Relaxed structures: Fm-3m TiN(100) on P21/m HfS3(001)

6 cells of TiN(100) on 3 of HfS3(001), with [011] along [1-10]; the film is strained by +4.2% and −1.9% in the plane and −0.3% along its normal. The learned potential PET-MAD placed the film on the substrate, for up to three pairs of terminations. DFT then relaxed up to 6 Å on each side of the interface, with the rest of the substrate held and the rest of the film rigid, and the same atoms of each slab alone.

The strained slab of Fm-3m TiN(100) alone (36 N and 36 Ti atoms), relaxed in r2SCAN+rVV10:
72
Lattice="3.5909 5.0957 0 -7.1818 5.0957 0 0 0 24" pbc="T T F"
N -0.423 3.931 6.71
N -2.817 5.63 6.71
N 1.372 6.479 6.71
N -5.211 7.329 6.71
N -1.022 8.178 6.71
N -3.415 9.877 6.71
Ti -0.124 1.808 6.87
Ti -2.518 3.506 6.87
Ti 1.672 4.356 6.87
Ti -4.912 5.205 6.87
Ti -0.723 6.054 6.87
Ti -3.116 7.753 6.87
N -0.124 1.808 8.836
N -2.518 3.507 8.836
N 1.672 4.356 8.836
N -4.912 5.205 8.836
N -0.722 6.054 8.836
N -3.116 7.753 8.836
Ti -0.423 3.932 8.875
Ti -2.817 5.63 8.875
Ti 1.372 6.479 8.875
Ti -5.211 7.329 8.875
Ti -1.022 8.177 8.875
Ti -3.415 9.876 8.875
Ti -0.123 1.808 10.926
Ti -2.517 3.506 10.926
Ti 1.672 4.355 10.926
Ti -4.911 5.205 10.926
Ti -0.722 6.054 10.926
Ti -3.116 7.753 10.926
N -0.423 3.931 10.975
N -2.817 5.629 10.975
N 1.373 6.479 10.975
N -5.211 7.328 10.975
N -1.021 8.177 10.975
N -3.415 9.876 10.975
N -0.122 1.808 13.039
N -2.516 3.506 13.039
N 1.673 4.356 13.039
N -4.91 5.205 13.039
N -0.721 6.054 13.039
N -3.115 7.753 13.039
Ti -0.424 3.932 13.065
Ti -2.818 5.631 13.065
Ti 1.372 6.48 13.065
Ti -5.212 7.329 13.065
Ti -1.022 8.178 13.065
Ti -3.416 9.877 13.065
Ti -0.124 1.807 15.14
Ti -2.518 3.506 15.14
Ti 1.671 4.355 15.14
Ti -4.912 5.204 15.14
Ti -0.723 6.054 15.14
Ti -3.117 7.752 15.14
N -0.422 3.93 15.159
N -2.816 5.628 15.159
N 1.374 6.478 15.159
N -5.21 7.327 15.159
N -1.02 8.176 15.159
N -3.414 9.875 15.159
Ti -0.422 3.93 17.128
Ti -2.816 5.628 17.128
Ti 1.374 6.477 17.128
Ti -5.21 7.327 17.128
Ti -1.02 8.176 17.128
Ti -3.414 9.875 17.128
N -0.122 1.809 17.296
N -2.516 3.508 17.296
N 1.673 4.357 17.296
N -4.91 5.206 17.296
N -0.721 6.056 17.296
N -3.114 7.754 17.296
